Relaxed structures from a DFT study of the reaction SiHCl3(g) → SiHCl2* + Cl* (dissociative adsorption) at two neighbouring atoms of a step's edge (bare Si and bare Si) on otherwise H-covered Si(001)-2×1 with unrebonded SB steps

They can include metastable forms and reference structures, such as a clean host or a free molecule. Learned potentials proposed many of the starting structures, and made any amorphous part.

A slab (Cl3H99Si205, net moment 2 μB), relaxed in r2SCAN+rVV10 with the first 128 atoms held:
307
Lattice="15.3748 0 0 0 30.7495 0 0 0 25" pbc="T T F"
H 1.922 0.789 6
H 5.766 0.789 6
H 9.609 0.789 6
H 13.453 0.789 6
H 1.922 3.055 6
H 5.766 3.055 6
H 9.609 3.055 6
H 13.453 3.055 6
H 1.922 4.633 6
H 5.766 4.633 6
H 9.609 4.633 6
H 13.453 4.633 6
H 1.922 6.899 6
H 5.766 6.899 6
H 9.609 6.899 6
H 13.453 6.899 6
H 1.922 8.476 6
H 5.766 8.476 6
H 9.609 8.476 6
H 13.453 8.476 6
H 1.922 10.742 6
H 5.766 10.742 6
H 9.609 10.742 6
H 13.453 10.742 6
H 1.922 12.32 6
H 5.766 12.32 6
H 9.609 12.32 6
H 13.453 12.32 6
H 1.922 14.586 6
H 5.766 14.586 6
H 9.609 14.586 6
H 13.453 14.586 6
H 1.922 16.164 6
H 5.766 16.164 6
H 9.609 16.164 6
H 13.453 16.164 6
H 1.922 18.43 6
H 5.766 18.43 6
H 9.609 18.43 6
H 13.453 18.43 6
H 1.922 20.007 6
H 5.766 20.007 6
H 9.609 20.007 6
H 13.453 20.007 6
H 1.922 22.273 6
H 5.766 22.273 6
H 9.609 22.273 6
H 13.453 22.273 6
H 1.922 23.851 6
H 5.766 23.851 6
H 9.609 23.851 6
H 13.453 23.851 6
H 1.922 26.117 6
H 5.766 26.117 6
H 9.609 26.117 6
H 13.453 26.117 6
H 1.922 27.695 6
H 5.766 27.695 6
H 9.609 27.695 6
H 13.453 27.695 6
H 1.922 29.961 6
H 5.766 29.961 6
H 9.609 29.961 6
H 13.453 29.961 6
Si 1.922 1.922 6.968
Si 5.766 1.922 6.968
Si 9.609 1.922 6.968
Si 13.453 1.922 6.968
Si 1.922 5.766 6.968
Si 5.766 5.766 6.968
Si 9.609 5.766 6.968
Si 13.453 5.766 6.968
Si 1.922 9.609 6.968
Si 5.766 9.609 6.968
Si 9.609 9.609 6.968
Si 13.453 9.609 6.968
Si 1.922 13.453 6.968
Si 5.766 13.453 6.968
Si 9.609 13.453 6.968
Si 13.453 13.453 6.968
Si 1.922 17.297 6.968
Si 5.766 17.297 6.968
Si 9.609 17.297 6.968
Si 13.453 17.297 6.968
Si 1.922 21.14 6.968
Si 5.766 21.14 6.968
Si 9.609 21.14 6.968
Si 13.453 21.14 6.968
Si 1.922 24.984 6.968
Si 5.766 24.984 6.968
Si 9.609 24.984 6.968
Si 13.453 24.984 6.968
Si 1.922 28.828 6.968
Si 5.766 28.828 6.968
Si 9.609 28.828 6.968
Si 13.453 28.828 6.968
Si 0 1.922 8.327
Si 3.844 1.922 8.327
Si 7.687 1.922 8.327
Si 11.531 1.922 8.327
Si 0 5.766 8.327
Si 3.844 5.766 8.327
Si 7.687 5.766 8.327
Si 11.531 5.766 8.327
Si 0 9.609 8.327
Si 3.844 9.609 8.327
Si 7.687 9.609 8.327
Si 11.531 9.609 8.327
Si 0 13.453 8.327
Si 3.844 13.453 8.327
Si 7.687 13.453 8.327
Si 11.531 13.453 8.327
Si 0 17.297 8.327
Si 3.844 17.297 8.327
Si 7.687 17.297 8.327
Si 11.531 17.297 8.327
Si 0 21.14 8.327
Si 3.844 21.14 8.327
Si 7.687 21.14 8.327
Si 11.531 21.14 8.327
Si 0 24.984 8.327
Si 3.844 24.984 8.327
Si 7.687 24.984 8.327
Si 11.531 24.984 8.327
Si 0 28.828 8.327
Si 3.844 28.828 8.327
Si 7.687 28.828 8.327
Si 11.531 28.828 8.327
Si 0 0.002 9.624
Si 3.844 0.002 9.624
Si 7.687 0.002 9.624
Si 11.531 0.001 9.624
Si -0.001 7.686 9.625
Si 3.842 7.686 9.625
Si 7.685 7.685 9.623
Si 11.53 7.686 9.625
Si 0.001 3.843 9.744
Si 3.843 3.844 9.746
Si 7.686 3.843 9.744
Si 11.53 3.843 9.745
Si 3.86 11.514 9.715
Si 7.671 11.514 9.714
Si 11.549 11.514 9.715
Si 15.356 11.513 9.717
Si 3.863 15.372 9.685
Si 7.665 15.371 9.685
Si 11.557 15.37 9.687
Si 15.359 15.374 9.683
Si 3.879 19.218 9.682
Si 7.655 19.217 9.683
Si 11.565 19.217 9.684
Si 15.341 19.218 9.683
Si 3.864 23.065 9.686
Si 7.667 23.065 9.686
Si 11.552 23.065 9.686
Si 15.355 23.065 9.686
Si 3.861 26.923 9.714
Si 7.67 26.923 9.714
Si 11.548 26.923 9.714
Si 15.358 26.923 9.714
Si 1.922 0.021 10.932
Si 5.765 0.006 10.932
Si 9.609 0.019 10.932
Si 13.453 0.005 10.932
Si 1.92 7.667 10.933
Si 5.764 7.68 10.933
Si 9.606 7.662 10.929
Si 13.452 7.68 10.935
Si 1.923 15.33 10.993
Si 9.609 15.327 10.987
Si 1.923 19.219 10.953
Si 9.61 19.213 10.957
Si 1.922 23.109 10.995
Si 9.609 23.108 10.994
Si 13.454 3.841 11.149
Si 1.92 11.445 11.055
Si 9.61 11.44 11.052
Si 5.766 11.514 11.14
Si 13.451 11.515 11.145
Si 5.765 15.386 11.1
Si 13.461 15.386 11.099
Si 5.767 19.217 11.126
Si 13.453 19.215 11.128
Si 5.766 23.051 11.1
Si 13.453 23.051 11.1
Si 5.765 26.919 11.14
Si 13.453 26.918 11.14
Si 1.922 26.994 11.052
Si 9.609 26.993 11.052
Si 1.921 3.844 11.154
Si 5.765 3.844 11.152
Si 9.606 3.84 11.151
Si 1.922 13.388 12.334
Si 9.609 13.374 12.339
Si 1.924 17.288 12.267
Si 9.612 17.277 12.273
Si 9.61 21.149 12.268
Si 1.922 21.151 12.268
Si 1.922 25.055 12.334
Si 9.609 25.054 12.333
Si 1.922 1.831 12.417
Si 5.765 1.825 12.412
Si 9.609 1.829 12.416
Si 13.453 1.824 12.411
Si 1.92 5.857 12.418
Si 5.765 5.862 12.413
Si 9.603 5.851 12.412
Si 13.455 5.857 12.409
Si 1.919 9.489 12.401
Si 5.764 9.501 12.408
Si 9.604 9.483 12.394
Si 13.45 9.5 12.415
Si 1.922 28.949 12.399
Si 5.765 28.934 12.407
Si 9.609 28.948 12.399
Si 13.453 28.934 12.408
Si 5.763 13.473 12.5
Si 13.463 13.48 12.5
Si 5.768 17.292 12.524
Si 13.453 17.291 12.527
Si 5.766 21.142 12.522
Si 13.454 21.142 12.522
Si 5.765 24.956 12.495
Si 13.453 24.955 12.496
Si -0.001 1.21 13.629
Si 3.844 1.21 13.629
Si 7.686 1.209 13.629
Si 11.532 1.21 13.628
Si 3.843 6.478 13.63
Si 7.685 6.479 13.631
Si 11.529 6.46 13.62
Si 15.372 6.476 13.632
Si 0 8.888 13.629
Si 3.841 8.889 13.625
Si 7.687 8.893 13.626
Si 11.52 8.866 13.612
Si 0 29.548 13.624
Si 3.843 29.548 13.624
Si 7.688 29.547 13.624
Si 11.531 29.548 13.624
Si 7.761 13.532 13.738
Si 11.462 13.549 13.725
Si 0.078 13.483 13.779
Si 3.771 13.48 13.771
Si 0.114 17.297 13.761
Si 3.735 17.299 13.761
Si 7.801 17.298 13.765
Si 11.421 17.302 13.768
Si 0.112 21.139 13.762
Si 3.734 21.14 13.761
Si 7.799 21.141 13.761
Si 11.421 21.146 13.761
Si 0.071 24.957 13.769
Si 3.773 24.957 13.768
Si 7.758 24.958 13.768
Si 11.46 24.961 13.768
H 0.114 12.257 14.638
H 3.749 12.262 14.641
H 0.087 26.174 14.64
H 3.757 26.174 14.64
H 7.775 26.176 14.638
H 11.443 26.181 14.635
H 3.847 1.738 15.025
H 7.684 1.737 15.025
H 11.534 1.738 15.025
H 15.371 1.738 15.025
H 3.845 5.949 15.026
H 7.684 5.95 15.027
H 11.531 5.94 15.02
H 15.369 5.946 15.028
H 0.011 9.421 15.023
H 3.834 9.419 15.02
H 7.699 9.431 15.018
H 11.485 9.356 15.02
Si 0.724 15.392 15.003
Si 3.134 15.39 14.997
Si 8.41 15.387 15.012
Si 10.814 15.392 15.012
Si 0.72 19.218 14.979
Si 3.127 19.219 14.979
Si 8.408 19.223 14.981
Si 10.814 19.228 14.98
Si 0.717 23.049 14.996
Si 3.128 23.05 14.996
Si 8.404 23.052 14.996
Si 10.815 23.055 14.996
H 0.008 29.018 15.019
H 3.836 29.018 15.019
H 7.695 29.017 15.019
H 11.523 29.018 15.019
H 13.012 11.307 15.222
H 0.199 15.428 16.398
H 3.674 15.409 16.389
H 7.859 15.413 16.399
H 11.357 15.406 16.401
H 0.183 19.217 16.373
H 3.665 19.219 16.372
H 7.87 19.223 16.374
H 11.351 19.227 16.373
H 0.181 23.031 16.389
H 3.664 23.031 16.389
H 7.867 23.032 16.389
H 11.352 23.034 16.389
Si 12.683 11.477 16.641
Cl 10.672 11.652 16.902
Cl 13.59 13.166 17.321
Cl 13.353 9.874 17.692
